Relaxed point defects in Cu2Ga2Te3S (C2)

Each is one defect in a periodic cell, named by the atoms that it adds and removes. Nearby atoms may have rearranged, and its site needn't be the most stable one. Unless it was free, the lattice is the bulk crystal's, which may come from another functional.

One interstitial N atom (Cu12Ga12NS6Te18, charge -1), loosely relaxed in r2SCAN+rVV10:
49
Lattice="-3.8806 8.7555 -5.2172 3.8806 8.7555 5.2172 5.1234 0 -10.4421" pbc="T T T"
Te 2.396 12.789 -11.837
Te 2.402 7.205 -11.702
Cu 0.451 8.745 -11.212
Te 5.079 15.835 -10.461
N 4.765 3.026 -10.383
Te 5.108 10.073 -10.436
Te 5.315 5.01 -10.175
Cu 3.203 11.678 -9.683
Cu 3.125 6.057 -9.562
Te 1.28 10.039 -9.18
Ga 5.466 2.396 -8.736
Ga 5.612 8.439 -8.428
Ga 5.697 14.282 -8.414
S 3.84 12.951 -7.893
S 3.716 1.158 -7.804
S 3.741 7.216 -7.735
Ga 2.001 2.622 -7.285
Ga 1.998 14.254 -7.254
Ga 1.947 8.544 -7.145
Te -0.067 7.04 -6.427
Te 6.292 9.924 -6.438
Te -0.103 12.962 -6.409
Cu 4.431 5.735 -6.139
Cu -2.009 8.631 -6.069
Cu 4.453 11.672 -6.123
Te 2.543 4.192 -5.227
Te 2.529 10.217 -5.203
Te 2.528 15.848 -5.208
Cu 7.048 8.612 -4.362
Cu 0.682 5.762 -4.344
Cu 0.621 11.705 -4.273
Te 5.267 12.973 -4.057
Te 5.117 7.021 -4.025
Te -1.261 9.993 -4.034
Te -1.18 4.114 -3.737
Ga 3.129 8.545 -3.265
Ga 3.084 2.628 -3.169
Ga 3.135 14.241 -3.204
S 1.292 7.244 -2.731
S 1.314 1.245 -2.577
S 1.281 12.957 -2.509
Ga -0.652 14.242 -2.059
Ga -0.568 8.486 -2.026
Ga -0.514 2.452 -1.721
Te 3.805 10.053 -1.24
Cu 2.055 6.027 -1.03
Cu 1.899 11.692 -0.697
Cu 4.63 8.792 0.825
Te 2.678 7.209 1.226

One interstitial N atom (Cu12Ga12NS6Te18, charge -2, atomic moments summing to 0.8 μB), loosely relaxed in r2SCAN+rVV10:
49
Lattice="-3.8806 8.7555 -5.2172 3.8806 8.7555 5.2172 5.1234 0 -10.4421" pbc="T T T"
Te 2.668 13.103 -11.776
Te 2.563 7.176 -11.643
Cu 0.682 8.894 -11.385
Te 5.071 4.318 -10.468
Te 5.078 10.16 -10.49
Te 4.943 15.951 -10.257
Cu 3.221 11.775 -9.681
Cu 3.194 5.86 -9.542
Te 1.336 10.107 -9.201
Ga 5.633 8.562 -8.483
Ga 5.751 2.747 -8.441
Ga 5.655 14.353 -8.372
S 3.864 1.479 -7.84
S 3.867 7.202 -7.842
S 3.864 12.95 -7.842
Ga 2.074 14.354 -7.311
Ga 1.978 2.751 -7.243
Ga 2.104 8.566 -7.199
Te 6.395 10.111 -6.484
Te 0.174 7.138 -6.353
Cu -2.126 8.284 -6.404
Te -0.016 13.035 -6.426
Cu 4.537 5.858 -6.141
Cu 4.508 11.779 -6.004
Te 2.777 15.951 -5.423
Te 2.657 4.323 -5.216
Te 2.655 10.161 -5.189
Cu 0.614 11.527 -4.424
Cu 0.779 5.814 -4.282
Cu 7.045 8.9 -4.298
Te -1.365 9.953 -4.17
Te 5.167 7.178 -4.04
Te 5.064 13.105 -3.91
Ga 3.143 2.735 -3.188
Ga 3.153 8.561 -3.139
Ga 2.77 14.52 -3.085
S 1.307 1.454 -2.62
S 1.301 7.24 -2.618
S 1.303 12.691 -2.625
N 1.308 15.744 -2.609
Ga -0.159 14.521 -2.153
Ga -0.532 2.731 -2.057
Ga -0.549 8.563 -2.098
Te 3.973 9.955 -1.074
Cu 1.823 5.817 -0.952
Cu 1.992 11.529 -0.824
Te 2.444 7.141 1.113
Cu 4.743 8.285 1.182
Te 2.621 13.032 1.183

One interstitial N atom (Cu12Ga12NS6Te18, atomic moments summing to 0.7 μB), loosely relaxed in r2SCAN+rVV10:
49
Lattice="-3.8806 8.7555 -5.2172 3.8806 8.7555 5.2172 5.1234 0 -10.4421" pbc="T T T"
Te 2.445 7.167 -11.678
Cu 0.474 8.716 -11.217
N 5.013 3.067 -10.413
Te 5.105 10.101 -10.436
Te 5.093 15.829 -10.442
Te 5.144 5.068 -10.347
Cu 3.182 11.696 -9.722
Cu 3.022 6.056 -9.438
Te 1.279 10.045 -9.197
Ga 5.504 2.392 -8.687
Ga 5.622 8.495 -8.409
Ga 5.697 14.252 -8.406
S 3.809 12.951 -7.911
S 3.744 1.157 -7.808
S 3.757 7.262 -7.701
Ga 1.97 14.256 -7.251
Ga 2.007 2.603 -7.247
Ga 1.925 8.564 -7.15
Te 6.247 4.088 -6.679
Te -0.063 7.035 -6.422
Te 6.326 9.962 -6.401
Te -0.137 12.937 -6.413
Cu 4.399 5.762 -6.118
Cu -2.008 8.613 -6.072
Cu 4.447 11.684 -6.147
Te 2.537 4.195 -5.219
Te 2.535 10.22 -5.212
Te 2.533 15.837 -5.214
Cu 7.072 8.61 -4.359
Cu 0.681 5.771 -4.328
Cu 0.62 11.692 -4.283
Te 5.125 7.034 -4.019
Te -1.26 9.966 -4.03
Te 5.223 12.931 -4.024
Te -1.165 4.106 -3.738
Ga 3.146 8.564 -3.273
Ga 3.073 2.608 -3.186
Ga 3.108 14.246 -3.19
S 1.311 7.261 -2.735
S 1.321 1.186 -2.605
S 1.27 12.949 -2.514
Ga -0.546 8.495 -2.016
Ga -0.628 14.249 -2.038
Ga -0.452 2.422 -1.741
Te 3.8 10.048 -1.23
Cu 2.022 6.018 -1.028
Cu 1.905 11.7 -0.698
Cu 4.607 8.736 0.802
Te 2.636 7.174 1.231

One interstitial N atom (Cu24Ga24NS12Te36, charge +1), loosely relaxed in r2SCAN+rVV10:
97
Lattice="-1.319 8.7555 -10.4382 12.8847 -5.837 -0.0078 -7.7613 -5.837 -10.4344" pbc="T T T"
S 2.889 -1.875 -18.72
S -3.955 1.323 -18.27
Ga -5.762 2.692 -17.69
N 1.81 -1.702 -17.527
Ga 0.548 -0.271 -17.41
Te 5.012 -4.508 -16.878
Te -1.561 -1.618 -16.783
Cu 3.08 -2.849 -16.579
Cu -3.44 0.042 -16.486
Te -5.216 4.288 -15.67
Te 1.222 -4.516 -15.645
Te -5.275 -1.57 -15.644
Te 1.224 1.429 -15.566
Cu -0.638 -2.941 -14.78
Cu -7.13 0.016 -14.796
Cu 5.797 0.012 -14.824
Cu -0.682 2.945 -14.806
Te 3.84 -7.467 -14.464
Te -2.576 -4.57 -14.422
Te 3.852 -1.599 -14.439
Te -2.602 1.316 -14.438
Ga 1.781 -6.117 -13.616
Ga -4.642 -3.177 -13.642
Ga 1.773 -0.236 -13.609
Ga -4.675 2.671 -13.647
S 6.387 -4.506 -13.076
S -0.044 -1.6 -13.051
S 6.395 1.307 -13.061
S -0.018 4.205 -13.06
Ga 4.6 -9.019 -12.507
Ga -1.854 -6.128 -12.45
Ga 4.559 -3.189 -12.465
Ga -1.868 -0.249 -12.469
Ga 4.577 2.658 -12.458
Ga -1.867 5.5 -12.545
Te -3.937 -1.612 -11.668
Te 8.92 -1.611 -11.683
Te 2.492 -4.554 -11.643
Te 2.504 1.307 -11.632
Cu -5.844 -5.845 -11.353
Cu 7.022 -5.807 -11.336
Cu 0.574 -2.911 -11.307
Cu 6.988 0.014 -11.291
Cu 0.559 2.925 -11.279
Cu 0.57 -8.752 -11.249
Te -1.213 7.068 -10.562
Te 5.128 -7.348 -10.536
Te 5.116 -1.566 -10.453
Te -1.258 -4.527 -10.442
Te -1.324 1.359 -10.446
Te 5.133 4.267 -10.432
Cu 9.749 2.725 -9.899
Cu 3.226 -5.873 -9.561
Cu -3.105 -2.921 -9.625
Cu 3.258 -0.002 -9.568
Cu -3.202 2.922 -9.602
Cu 3.26 5.83 -9.588
Te -5.039 -4.555 -9.301
Te 7.742 -4.533 -9.237
Te 1.307 -1.622 -9.225
Te 7.748 1.312 -9.218
Te 1.308 4.225 -9.201
Te 1.348 -7.552 -9.115
Ga 5.837 -8.927 -8.573
Ga -0.745 -6.139 -8.406
Ga 5.657 -3.19 -8.432
Ga -0.77 -0.261 -8.433
Ga 5.676 2.683 -8.39
Ga -0.791 5.564 -8.428
S -2.604 -1.601 -7.854
S 10.273 -1.614 -7.851
S 3.828 -4.527 -7.838
S 3.852 1.313 -7.821
Ga 8.453 -6.102 -7.266
Ga 8.455 -0.272 -7.252
Ga 1.999 -3.186 -7.249
Ga 2.012 2.645 -7.239
Te 6.355 -7.456 -6.481
Te -0.084 -4.533 -6.453
Te 6.376 -1.626 -6.454
Te -0.072 1.297 -6.452
Cu 4.43 -5.829 -6.084
Cu -2.022 -2.915 -6.104
Cu 10.867 -2.934 -6.105
Cu 4.442 -0.012 -6.074
Te 8.989 -4.489 -5.243
Te 2.56 -1.579 -5.232
Cu 7.127 -2.916 -4.367
Cu 0.689 -0.009 -4.385
Te 5.197 -4.55 -4.01
Te -1.253 -1.632 -4.032
Ga 9.545 -6.13 -3.244
Ga 3.115 -3.197 -3.222
S 7.732 -1.635 -2.597
S 1.288 1.308 -2.641
Te 10.254 -4.518 -1.296
Te 3.834 -1.652 -1.242

One interstitial N atom (Cu12Ga12NS6Te18, charge +1), loosely relaxed in HSE06:
49
Lattice="-3.8806 8.7555 -5.2172 3.8806 8.7555 5.2172 5.1234 0 -10.4421" pbc="T T T"
Te 2.472 12.949 -11.673
Te 2.442 7.152 -11.611
Cu 0.536 8.831 -11.416
Te 5.038 10.099 -10.372
Cu 3.202 5.794 -9.53
Cu 3.186 11.696 -9.536
Te 1.255 10.056 -9.189
Ga 5.857 2.773 -8.55
Ga 5.677 8.468 -8.42
Ga 5.613 14.33 -8.39
S 4.201 1.057 -8.24
S 3.85 7.169 -7.816
S 3.817 13.015 -7.779
Ga 2.016 8.466 -7.246
Ga 1.994 14.332 -7.203
N 3.121 1.243 -7.095
Ga 1.832 2.641 -6.892
Te -0.04 7.109 -6.459
Te 6.392 10.068 -6.483
Te -0.06 12.962 -6.412
Cu -1.977 8.738 -6.11
Cu 4.427 5.849 -6.037
Cu 4.463 11.698 -6.012
Te 2.607 10.058 -5.25
Te 2.586 15.894 -5.185
Te 2.523 4.345 -5.081
Cu 7.18 8.524 -4.65
Cu 0.763 11.633 -4.385
Cu 0.627 5.901 -4.294
Te -1.184 10.017 -4.025
Te 5.163 7.133 -3.936
Te 5.232 12.842 -3.839
Ga 3.09 2.681 -3.159
Ga 3.098 8.543 -3.176
Ga 3.164 14.275 -3.186
S 1.274 1.352 -2.602
S 1.242 7.25 -2.572
S 1.299 12.978 -2.636
Ga -0.551 14.239 -2.06
Ga -0.54 2.664 -2.026
Ga -0.583 8.554 -1.965
Te 3.619 10.024 -1.117
Cu 1.9 5.879 -0.881
Cu 1.753 11.722 -0.789
Te 0 4.318 -0.065
Te 0.1 15.791 -0.087
Cu 4.58 8.717 0.888
Te 2.623 7.101 1.261
Te 2.576 13.01 1.283

One interstitial N atom (Cu12Ga12NS6Te18, atomic moments summing to 0.7 μB), loosely relaxed in HSE06:
49
Lattice="-3.8806 8.7555 -5.2172 3.8806 8.7555 5.2172 5.1234 0 -10.4421" pbc="T T T"
Te 2.469 7.151 -11.682
Cu 0.482 8.711 -11.224
N 5.041 3.096 -10.419
Te 5.134 5.084 -10.374
Te 5.098 10.075 -10.433
Te 5.095 15.8 -10.441
Cu 3.174 11.699 -9.73
Cu 3.005 6.042 -9.413
Te 1.274 10.04 -9.187
Ga 5.505 2.408 -8.71
Ga 5.627 8.5 -8.409
Ga 5.7 14.253 -8.4
S 3.804 12.981 -7.906
S 3.748 1.199 -7.81
S 3.768 7.291 -7.698
Ga 1.995 2.604 -7.238
Ga 1.924 8.563 -7.156
Ga 1.971 14.269 -7.245
Te 6.256 4.078 -6.718
Te -0.046 7.032 -6.436
Te 6.338 9.96 -6.409
Te -0.11 12.927 -6.432
Cu 4.411 5.752 -6.118
Cu -2.006 8.604 -6.077
Cu 4.443 11.675 -6.145
Te 2.539 4.177 -5.216
Te 2.534 10.185 -5.214
Te 2.533 15.822 -5.211
Cu 7.074 8.6 -4.353
Cu 0.672 5.76 -4.323
Cu 0.627 11.682 -4.284
Te 5.114 7.03 -4.001
Te -1.267 9.963 -4.021
Te 5.193 12.922 -4.003
Te -1.179 4.091 -3.711
Ga 3.15 8.565 -3.271
Ga 3.08 2.607 -3.192
Ga 3.109 14.26 -3.188
S 1.301 7.297 -2.737
S 1.316 1.221 -2.603
S 1.272 12.98 -2.519
Ga -0.555 8.504 -2.017
Ga -0.631 14.25 -2.04
Ga -0.449 2.435 -1.715
Te 3.8 10.04 -1.239
Cu 2.05 6.017 -1.049
Cu 1.901 11.697 -0.693
Cu 4.591 8.726 0.811
Te 2.605 7.152 1.241

One interstitial N atom (Cu12Ga12NS6Te18, charge -1), loosely relaxed in HSE06:
49
Lattice="-3.8806 8.7555 -5.2172 3.8806 8.7555 5.2172 5.1234 0 -10.4421" pbc="T T T"
Te 2.405 12.784 -11.888
Te 2.4 7.209 -11.727
Cu 0.441 8.744 -11.209
Te 5.081 15.809 -10.463
N 4.81 3.039 -10.38
Te 5.104 10.043 -10.436
Te 5.32 5.019 -10.156
Cu 3.201 11.684 -9.698
Cu 3.106 6.049 -9.566
Te 1.274 10.04 -9.168
Ga 5.48 2.403 -8.746
Ga 5.618 8.441 -8.429
Ga 5.699 14.286 -8.413
S 3.834 12.981 -7.89
S 3.72 1.198 -7.804
S 3.749 7.238 -7.742
Ga 1.993 2.625 -7.272
Ga 2 14.27 -7.258
Ga 1.948 8.54 -7.156
Te -0.051 7.036 -6.449
Te 6.301 9.925 -6.445
Te -0.07 12.95 -6.431
Cu 4.437 5.727 -6.142
Cu -2.008 8.621 -6.075
Cu 4.446 11.666 -6.119
Te 2.545 4.173 -5.222
Te 2.527 10.176 -5.208
Te 2.516 15.827 -5.205
Cu 7.054 8.609 -4.361
Cu 0.671 5.754 -4.338
Cu 0.63 11.694 -4.277
Te 5.101 7.025 -4.008
Te -1.26 9.982 -4.022
Te 5.242 12.964 -4.033
Te -1.194 4.105 -3.708
Ga 3.126 8.549 -3.26
Ga 3.088 2.63 -3.172
Ga 3.135 14.248 -3.207
S 1.286 7.272 -2.727
S 1.31 1.28 -2.575
S 1.285 12.986 -2.515
Ga -0.651 14.247 -2.062
Ga -0.576 8.486 -2.022
Ga -0.51 2.467 -1.692
Te 3.807 10.051 -1.249
Cu 2.069 6.009 -1.043
Cu 1.894 11.693 -0.687
Cu 4.613 8.787 0.835
Te 2.657 7.19 1.241

One interstitial N atom (Cu12Ga12NS6Te18, charge -2, atomic moments summing to 0.8 μB), loosely relaxed in HSE06:
49
Lattice="-3.8806 8.7555 -5.2172 3.8806 8.7555 5.2172 5.1234 0 -10.4421" pbc="T T T"
Te 2.69 13.116 -11.802
Te 2.573 7.168 -11.662
Cu 0.679 8.885 -11.384
Te 5.074 4.299 -10.455
Te 5.07 10.137 -10.495
Te 4.936 15.916 -10.267
Cu 3.209 11.775 -9.692
Cu 3.189 5.856 -9.534
Te 1.32 10.099 -9.181
Ga 5.644 8.568 -8.491
Ga 5.761 2.746 -8.436
Ga 5.658 14.351 -8.371
S 3.866 1.502 -7.84
S 3.868 7.245 -7.84
S 3.864 12.97 -7.84
Ga 2.071 14.353 -7.309
Ga 1.97 2.748 -7.248
Ga 2.091 8.569 -7.194
Te 6.413 10.098 -6.504
Te -0.009 13.027 -6.451
Te 0.171 7.133 -6.36
Cu -2.131 8.287 -6.398
Cu 4.541 5.853 -6.145
Cu 4.523 11.773 -5.992
Te 2.785 15.922 -5.411
Te 2.654 4.299 -5.225
Te 2.661 10.137 -5.19
Cu 0.61 11.524 -4.428
Cu 0.784 5.81 -4.275
Cu 7.052 8.889 -4.299
Te -1.38 9.939 -4.158
Te 5.161 7.169 -4.021
Te 5.04 13.116 -3.884
Ga 3.145 2.736 -3.199
Ga 3.168 8.574 -3.142
Ga 2.757 14.535 -3.079
S 1.304 1.498 -2.617
S 1.306 7.285 -2.62
S 1.302 12.714 -2.624
N 1.306 15.738 -2.612
Ga -0.149 14.534 -2.161
Ga -0.557 8.572 -2.101
Ga -0.535 2.739 -2.043
Te 3.988 9.943 -1.086
Cu 1.82 5.81 -0.963
Cu 1.996 11.526 -0.819
Te 2.443 7.135 1.117
Cu 4.741 8.295 1.177
Te 2.613 13.026 1.209

One interstitial N atom (Cu12Ga12NS6Te18, charge -3), loosely relaxed in HSE06:
49
Lattice="-3.8806 8.7555 -5.2172 3.8806 8.7555 5.2172 5.1234 0 -10.4421" pbc="T T T"
Te 2.69 13.132 -11.793
Te 2.589 7.187 -11.653
Cu 0.679 8.893 -11.408
Te 5.089 4.305 -10.463
Te 5.065 10.153 -10.477
Te 4.911 15.931 -10.249
Cu 3.193 11.778 -9.688
Cu 3.202 5.858 -9.546
Te 1.318 10.09 -9.174
Ga 5.635 8.55 -8.509
Ga 5.777 2.757 -8.434
Ga 5.633 14.387 -8.37
S 3.866 1.538 -7.84
S 3.868 7.237 -7.841
S 3.866 12.964 -7.84
Ga 1.956 2.76 -7.252
Ga 2.098 14.387 -7.312
Ga 2.103 8.552 -7.176
Cu -2.171 8.296 -6.498
Te 6.413 10.09 -6.51
Te -0.004 13.053 -6.458
Te 0.161 7.172 -6.374
Cu 4.529 5.855 -6.135
Cu 4.54 11.778 -5.991
Te 2.807 15.936 -5.43
Te 2.643 4.304 -5.219
Te 2.67 10.153 -5.206
Cu 0.58 11.489 -4.464
Cu 0.779 5.851 -4.299
Cu 7.05 8.897 -4.272
Te -1.409 9.918 -4.163
Te 5.143 7.185 -4.031
Te 5.04 13.136 -3.891
Ga 3.149 2.738 -3.191
Ga 3.158 8.593 -3.151
Ga 2.729 14.465 -3.073
S 1.305 1.496 -2.615
S 1.304 7.302 -2.621
S 1.302 12.588 -2.625
N 1.303 15.586 -2.612
Ga -0.126 14.46 -2.168
Ga -0.548 8.596 -2.092
Ga -0.541 2.741 -2.05
Te 4.014 9.923 -1.084
Cu 1.827 5.853 -0.942
Cu 2.026 11.493 -0.785
Te 2.454 7.172 1.129
Te 2.608 13.051 1.215
Cu 4.777 8.31 1.288

One interstitial Fe atom (Cu12FeGa12S6Te18, charge +2, atomic moments summing to 3.8 μB), loosely relaxed in r2SCAN+rVV10:
49
Lattice="-3.8806 8.7555 -5.2172 3.8806 8.7555 5.2172 5.1234 0 -10.4421" pbc="T T T"
Te 2.512 7.117 -11.731
Te 2.493 12.947 -11.643
Cu 0.539 8.78 -11.335
Te 5.125 4.281 -10.417
Te 5.124 15.924 -10.438
Cu 3.226 5.838 -9.565
Cu 3.298 11.641 -9.612
Fe 1.151 7.306 -9.315
Te 1.307 10.057 -9.193
Ga 5.635 14.257 -8.474
Ga 5.689 2.659 -8.413
Ga 5.739 8.483 -8.401
S 3.841 1.333 -7.839
S 3.902 7.129 -7.805
S 3.83 12.935 -7.832
Ga 2.006 14.277 -7.303
Ga 2.029 2.655 -7.176
Ga 2.116 8.486 -7.13
Te -0.068 7.122 -6.451
Te 6.397 10.046 -6.418
Te -0.062 12.959 -6.426
Cu -2.016 8.739 -6.071
Cu 4.443 11.648 -6.082
Cu 4.451 5.812 -6.046
Te 2.57 4.27 -5.189
Te 2.579 10.114 -5.162
Te 2.487 15.902 -5.206
Cu 0.693 5.841 -4.353
Cu 7.148 8.748 -4.354
Cu 0.657 11.648 -4.358
Te 5.205 7.14 -4.003
Te -1.27 10.021 -3.992
Te 5.152 12.948 -3.985
Ga 3.059 2.66 -3.168
Ga 3.128 8.467 -3.167
Ga 3.022 14.247 -3.144
S 1.262 1.324 -2.568
S 1.282 7.147 -2.603
S 1.227 12.919 -2.578
Ga -0.565 2.68 -1.998
Ga -0.484 8.541 -1.996
Ga -0.567 14.305 -1.994
Te 3.828 10.055 -1.215
Cu 1.878 5.836 -0.851
Cu 1.893 11.665 -0.823
Te 0.04 10.085 0.043
Cu 4.531 8.801 0.898
Te 2.655 7.102 1.232
Te 2.637 12.979 1.232

One interstitial Fe atom (Cu12FeGa12S6Te18, charge +4, atomic moments summing to 3.8 μB), loosely relaxed in r2SCAN+rVV10:
49
Lattice="-3.8806 8.7555 -5.2172 3.8806 8.7555 5.2172 5.1234 0 -10.4421" pbc="T T T"
Te 2.515 7.125 -11.757
Te 2.455 12.939 -11.639
Cu 0.545 8.773 -11.343
Cu 3.257 5.86 -9.593
Cu 3.285 11.652 -9.62
Fe 1.109 7.194 -9.362
Te 1.314 10.052 -9.208
Ga 5.653 14.279 -8.504
Ga 5.674 2.678 -8.435
Ga 5.715 8.516 -8.41
S 3.849 12.944 -7.856
S 3.837 1.334 -7.842
S 3.874 7.15 -7.815
Ga 2.018 14.288 -7.315
Ga 2.022 2.688 -7.195
Ga 2.066 8.507 -7.16
Te -0.102 7.12 -6.434
Te 6.373 10.061 -6.409
Te -0.062 12.967 -6.44
Cu 4.436 5.838 -6.065
Cu -2.022 8.76 -6.078
Cu 4.434 11.67 -6.097
Te 2.579 4.293 -5.2
Te 2.575 10.144 -5.188
Te 2.481 15.934 -5.231
Cu 0.705 5.842 -4.359
Cu 7.157 8.766 -4.365
Cu 0.665 11.67 -4.37
Te 5.236 7.14 -4.033
Te -1.253 10.045 -4.018
Te 5.158 12.986 -4.014
Ga 3.064 2.664 -3.178
Ga 3.138 8.503 -3.202
Ga 2.986 14.267 -3.145
S 1.249 1.33 -2.579
S 1.309 7.15 -2.627
S 1.2 12.934 -2.58
Ga -0.565 2.702 -1.998
Ga -0.474 8.549 -2.026
Ga -0.615 14.343 -2.008
Te 3.82 10.054 -1.219
Cu 1.882 5.847 -0.869
Cu 1.883 11.66 -0.847
Te 0.009 4.304 0.008
Te 0.029 10.11 0.014
Te -0.01 15.951 -0.013
Cu 4.543 8.801 0.887
Te 2.643 7.13 1.206
Te 2.664 12.962 1.197

One interstitial Fe atom (Cu12FeGa12S6Te18, atomic moments summing to 2.2 μB), loosely relaxed in r2SCAN+rVV10:
49
Lattice="-3.8806 8.7555 -5.2172 3.8806 8.7555 5.2172 5.1234 0 -10.4421" pbc="T T T"
Te 2.574 7.104 -11.689
Cu 0.582 8.537 -11.09
Cu 3.363 5.928 -9.625
Cu 3.222 11.734 -9.61
Te 1.404 4.257 -9.194
Te 1.29 10.096 -9.229
Ga 5.69 8.585 -8.436
Ga 5.678 14.327 -8.449
Ga 5.365 2.373 -8.31
S 3.843 0.67 -7.833
Fe 3.841 4.219 -7.832
S 3.842 7.27 -7.833
S 3.842 13.009 -7.834
Ga 2.32 2.371 -7.354
Ga 1.994 8.585 -7.228
Ga 2.006 14.326 -7.217
Te 6.279 4.259 -6.471
Te -0.093 12.996 -6.454
Te -0.065 7.195 -6.446
Te 6.394 10.096 -6.435
Cu -2.012 8.815 -6.077
Cu 4.46 11.733 -6.057
Cu 4.317 5.929 -6.039
Te 2.443 4.276 -5.281
Te 2.546 10.182 -5.204
Te 2.514 15.858 -5.135
Cu 7.103 8.537 -4.576
Cu 0.612 11.685 -4.38
Cu 0.641 5.946 -4.345
Te 5.111 7.104 -3.977
Te -1.362 10.103 -3.959
Ga 3.094 2.729 -3.247
Ga 3.11 8.562 -3.193
Ga 3.133 14.265 -3.137
S 1.28 1.377 -2.612
S 1.281 7.234 -2.613
S 1.28 12.937 -2.612
Ga -0.573 14.264 -2.087
Ga -0.533 2.729 -1.975
Ga -0.548 8.562 -2.031
Te 3.923 10.103 -1.264
Cu 1.917 5.947 -0.879
Cu 1.947 11.684 -0.845
Te 0.047 15.858 -0.09
Te 0.013 10.182 -0.018
Te 0.116 4.276 0.059
Cu 4.572 8.814 0.853
Te 2.625 7.194 1.223
Te 2.652 12.993 1.23

One interstitial Fe atom (Cu12FeGa12S6Te18, charge -2, atomic moments summing to 1.9 μB), loosely relaxed in r2SCAN+rVV10:
49
Lattice="-3.8806 8.7555 -5.2172 3.8806 8.7555 5.2172 5.1234 0 -10.4421" pbc="T T T"
Te 2.477 7.12 -11.684
Te 2.526 13.023 -11.611
Cu 0.609 8.871 -11.249
Te 5.16 10.114 -10.355
Te 5.039 15.998 -10.424
Fe 0.74 6.193 -9.836
Cu 3.312 5.707 -9.622
Cu 3.28 11.7 -9.556
Te 1.309 10.141 -9.134
Ga 5.658 14.356 -8.469
Ga 5.67 2.737 -8.37
Ga 5.772 8.414 -8.39
Ga 1.591 7.584 -8.202
S 4.005 7.094 -7.891
S 3.882 1.373 -7.811
S 3.839 13.048 -7.826
Ga 2.012 14.435 -7.288
Ga 2.062 2.711 -7.138
Te 6.373 10.062 -6.477
Te 0.008 13.028 -6.404
Te -0.17 7.262 -6.157
Cu 4.253 11.54 -6.17
Cu 4.474 5.891 -6.065
Cu -2.108 8.883 -5.942
Te 2.404 10.013 -5.352
Te 2.511 16.112 -5.345
Te 2.55 4.395 -5.172
Cu 7.072 8.851 -4.331
Cu 0.789 11.696 -4.323
Cu 0.672 5.915 -4.197
Te 5.354 12.635 -4.111
Te 5.117 7.235 -4.013
Te -1.256 10.151 -3.895
Ga 3.066 8.695 -3.27
Ga 3.152 2.755 -3.187
Ga 3.159 14.415 -2.936
S 1.316 1.404 -2.551
S 1.294 13.006 -2.559
S 1.332 7.264 -2.52
Ga -0.545 2.682 -1.975
Ga -0.517 14.346 -1.998
Ga -0.522 8.554 -1.945
Te 3.838 10.115 -1.194
Cu 1.986 5.912 -0.857
Cu 1.878 11.703 -0.806
Te 0.144 4.296 -0.029
Cu 4.586 8.888 0.923
Te 2.757 7.155 1.227
Te 2.643 12.999 1.268

One interstitial Fe atom (Cu12FeGa12S6Te18, charge -4, atomic moments summing to 2 μB), relaxed in r2SCAN+rVV10:
49
Lattice="-3.8806 8.7555 -5.2172 3.8806 8.7555 5.2172 5.1234 0 -10.4421" pbc="T T T"
Te 2.65 13.178 -11.763
Te 2.477 7.197 -11.629
Cu 0.674 8.987 -11.338
Te 4.916 4.374 -10.388
Te 5.035 10.125 -10.384
Te 4.814 15.934 -10.329
Cu 3.166 11.821 -9.7
Cu 3.152 5.999 -9.456
Te 1.269 10.193 -9.164
Ga 5.644 2.884 -8.374
Ga 5.672 8.567 -8.352
Ga 5.546 14.407 -8.407
S 3.834 1.452 -7.864
S 3.811 12.956 -7.832
S 3.839 7.261 -7.732
Ga 1.987 14.312 -7.276
Ga 2.034 2.747 -7.202
Ga 2.03 8.636 -7.222
Te 6.588 10.227 -6.58
Te 0.228 7.063 -6.353
Cu 4.474 5.828 -6.08
Cu 4.575 11.701 -6.105
Cu -1.995 8.33 -5.83
Te 2.71 16.048 -5.512
Te 2.64 10.197 -5.214
Te 2.601 4.257 -5.122
Cu 0.551 11.508 -4.561
Cu 6.967 8.979 -4.393
Cu 0.724 5.772 -4.214
Te 5.131 7.195 -4.018
Te -1.432 10.015 -4.036
Te 5.158 12.997 -3.974
Ga 3.082 8.562 -3.173
Ga 2.789 2.517 -3.083
Ga 2.804 13.799 -3.101
Fe 2.398 16.033 -3.008
S 1.614 0.531 -2.684
S 1.248 7.245 -2.575
S 1.005 12.469 -2.583
Ga 0.456 14.882 -2.327
Ga 0.082 2.793 -2.244
Ga -0.594 8.58 -2.009
Te 3.73 4.26 -1.265
Te 3.829 10.125 -1.186
Cu 1.718 5.822 -0.85
Cu 1.862 11.638 -0.705
Cu 4.488 8.544 0.638
Te 2.463 7.113 1.202
Te 2.488 13.125 1.232

One interstitial Fe atom (Cu12FeGa12S6Te18, charge -3, atomic moments summing to 2.8 μB), loosely relaxed in r2SCAN+rVV10:
49
Lattice="-3.8806 8.7555 -5.2172 3.8806 8.7555 5.2172 5.1234 0 -10.4421" pbc="T T T"
Te 2.641 13.152 -11.765
Te 2.475 7.211 -11.637
Cu 0.668 9.01 -11.337
Te 4.919 4.37 -10.383
Te 4.995 10.104 -10.372
Te 4.882 15.895 -10.327
Cu 3.092 11.792 -9.688
Cu 3.158 6.023 -9.466
Te 1.136 10.216 -9.13
Ga 5.64 2.852 -8.363
Ga 5.725 8.576 -8.357
Ga 5.557 14.361 -8.374
S 3.817 1.438 -7.883
S 3.803 12.921 -7.838
S 3.87 7.281 -7.746
Ga 2.073 8.678 -7.252
Ga 1.967 14.271 -7.319
Ga 2.016 2.743 -7.216
Te 6.626 10.249 -6.57
Te 0.274 7.102 -6.351
Cu 4.468 5.814 -6.109
Cu 4.594 11.709 -6.08
Cu -1.95 8.369 -5.828
Te 2.774 15.979 -5.535
Te 2.653 10.209 -5.209
Te 2.605 4.232 -5.136
Cu 0.586 11.557 -4.522
Cu 7.007 8.937 -4.425
Cu 0.746 5.77 -4.231
Te 5.144 7.18 -4.046
Te -1.396 10.042 -4.029
Te 5.144 13.044 -3.974
Ga 3.095 8.546 -3.195
Ga 2.797 13.835 -3.085
Ga 2.582 2.554 -3.015
Fe 2.467 16.131 -3.01
S 1.38 0.527 -2.64
S 1.262 7.233 -2.576
S 1.027 12.515 -2.541
Ga 0.496 14.929 -2.312
Ga 0.01 2.883 -2.213
Ga -0.58 8.566 -2.021
Te 3.727 4.249 -1.254
Te 3.83 10.089 -1.199
Cu 1.724 5.812 -0.851
Cu 1.836 11.566 -0.683
Cu 4.554 8.464 0.563
Te 2.5 7.079 1.206
Te 2.514 13.114 1.202
